Relaxed crystal structures

BaSrTe2 (P4/mmm), relaxed in r2SCAN+rVV10:
{"group": "P4/mmm", "cell": {"a": 4.848, "c": 6.855}, "sites": [["Sr", "1a", 0, 0, 0], ["Ba", "1d", 0.5, 0.5, 0.5], ["Te", "1c", 0.5, 0.5, 0], ["Te", "1b", 0, 0, 0.5]]}

BaCaTe2 (R-3m), relaxed in r2SCAN+rVV10:
{"group": "R-3m", "cell": {"a": 4.718, "c": 23.214}, "sites": [["Ba", "3a", 0, 0, 0], ["Ca", "3b", 0, 0, 0.5], ["Te", "6c", 0, 0, 0.2415]]}

KYTe2 (R-3m), relaxed in r2SCAN+rVV10:
{"group": "R-3m", "cell": {"a": 4.464, "c": 24.303}, "sites": [["K", "3a", 0, 0, 0], ["Y", "3b", 0, 0, 0.5], ["Te", "6c", 0, 0, 0.2373]]}

Ba2CaTe3 (P-3m1), relaxed in r2SCAN+rVV10:
{"group": "P-3m1", "cell": {"a": 4.797, "c": 11.804}, "sites": [["Ca", "1a", 0, 0, 0], ["Ba", "2d", "1/3", "2/3", 0.6773], ["Te", "2d", "1/3", "2/3", 0.1449], ["Te", "1b", 0, 0, 0.5]]}

BaCa2Te3 (P-3m1), relaxed in r2SCAN+rVV10:
{"group": "P-3m1", "cell": {"a": 4.637, "c": 22.858}, "sites": [["Ba", "2d", "1/3", "2/3", 0.0943], ["Ca", "2c", 0, 0, 0.2661], ["Ca", "2d", "1/3", "2/3", 0.578], ["Te", "1a", 0, 0, 0], ["Te", "2d", "1/3", "2/3", 0.811], ["Te", "2d", "1/3", "2/3", 0.3441], ["Te", "1b", 0, 0, 0.5]]}
